Relaxed surfaces of Cr3N2 (I4/mmm)

Miller indices refer to the conventional cell with roughly a = 2.9 Å, c = 11.9 Å. A slab's termination, or an adsorbate's site, needn't be the most stable one. Unless it was free, the lattice is the bulk crystal's, which may come from another functional.

A (001) slab (6 Cr and 4 N atoms, net moment 5 μB), relaxed in r2SCAN+rVV10:
10
Lattice="2.917 0 0 0 2.917 0 0 0 23.9871" pbc="T T F"
N 0 0 7.071
Cr 1.458 1.458 7.13
Cr 0 0 9.043
Cr 1.458 1.458 10.926
N 0 0 11.013
N 1.458 1.458 12.974
Cr 0 0 13.061
Cr 1.458 1.458 14.944
Cr 0 0 16.857
N 1.458 1.458 16.916

A (110) slab (18 Cr and 12 N atoms, net moment 13.2 μB), relaxed in r2SCAN+rVV10 with the first 10 atoms held:
30
Lattice="4.1252 0 0 -2.0626 5.7927 0 0 0 24.5931" pbc="T T F"
Cr 0 0 11.265
Cr 2.063 1.812 11.265
N 0 1.957 11.265
N 2.063 3.835 11.265
Cr 0 3.981 11.265
Cr 2.063 0 13.328
Cr 0 1.812 13.328
N 2.063 1.957 13.328
N 0 3.835 13.328
Cr 2.063 3.981 13.328
N 0 1.943 7.117
N 2.063 3.849 7.117
Cr 0 0 7.163
Cr 2.063 1.882 7.16
Cr 0 3.911 7.16
Cr 2.063 0 9.188
Cr 0 1.809 9.2
N 2.063 1.961 9.152
N 0 3.831 9.152
Cr 2.063 3.984 9.2
Cr 0 0 15.405
Cr 2.063 1.809 15.393
N 0 1.961 15.441
N 2.063 3.831 15.441
Cr 0 3.984 15.393
Cr 2.063 0 17.43
Cr 0 1.882 17.433
Cr 2.063 3.911 17.433
N 2.063 1.943 17.476
N 0 3.849 17.476

A (211) slab (27 Cr and 18 N atoms, net moment 19.9 μB), relaxed in r2SCAN+rVV10:
45
Lattice="6.149 0 0 -2.0757 6.1835 0 0 0 25.5415" pbc="T T F"
Cr 1.195 2.63 7.26
N 2.957 3.217 7.394
Cr 4.754 3.742 7.618
N 0.461 4.321 7.78
Cr 2.3 4.947 8.08
Cr -0.31 6.092 8.467
N 3.628 0.524 8.724
Cr 5.475 1.122 8.8
N 1.182 1.788 8.991
Cr 3.1 2.394 9.26
Cr 0.324 3.565 9.741
N 2.229 4.219 9.936
Cr 4.077 4.828 10.177
N -0.224 5.436 10.39
Cr 1.681 6.083 10.628
Cr 1.028 1.041 11.032
N 2.923 1.685 11.247
Cr 4.765 2.295 11.473
N 0.464 2.905 11.693
Cr 2.366 3.546 11.915
Cr -0.364 4.693 12.334
N 1.539 5.319 12.595
Cr 3.381 5.951 12.771
N 1.151 0.4 12.947
Cr 3.054 1.026 13.208
Cr 0.324 2.173 13.627
N 2.225 2.814 13.849
Cr 4.073 3.424 14.069
N -0.234 4.034 14.295
Cr 1.662 4.678 14.51
Cr -1.067 5.819 14.913
N 2.913 0.283 15.151
Cr 4.762 0.891 15.364
N 0.46 1.5 15.606
Cr 2.365 2.153 15.8
Cr -0.41 3.325 16.281
N 1.508 3.931 16.551
Cr 3.363 4.597 16.741
N -0.939 5.195 16.817
Cr 0.924 5.81 17.075
Cr 0.39 0.772 17.462
N 2.228 1.398 17.761
Cr 4.084 1.977 17.923
N -0.267 2.502 18.148
Cr 1.495 3.089 18.282

A (112) slab (18 Cr and 12 N atoms, net moment 15.4 μB), relaxed in r2SCAN+rVV10 with the first 12 atoms held:
30
Lattice="4.1252 0 0 0 6.149 0 0 0 25.3087" pbc="T T F"
N 2.063 5.917 10.396
N 0 1.538 11.026
Cr 2.063 1.675 11.075
Cr 0 3.381 11.683
Cr 2.063 5.088 12.29
N 0 5.225 12.339
N 2.063 0.846 12.969
Cr 0 0.983 13.018
Cr 2.063 2.689 13.626
Cr 0 4.396 14.234
N 2.063 4.533 14.282
N 0 0.154 14.912
N 0 3.061 7.188
Cr 2.063 3.059 7.188
Cr 0 4.807 7.822
Cr 2.063 0.337 8.429
N 0 0.45 8.51
N 2.063 2.236 9.003
Cr 0 2.314 9.053
Cr 2.063 4.072 9.715
Cr 0 5.796 10.343
Cr 2.063 0.275 14.965
Cr 0 1.999 15.593
N 0 3.835 16.306
Cr 2.063 3.757 16.256
N 2.063 5.621 16.799
Cr 0 5.733 16.879
Cr 2.063 1.264 17.486
Cr 0 3.012 18.12
N 2.063 3.01 18.12
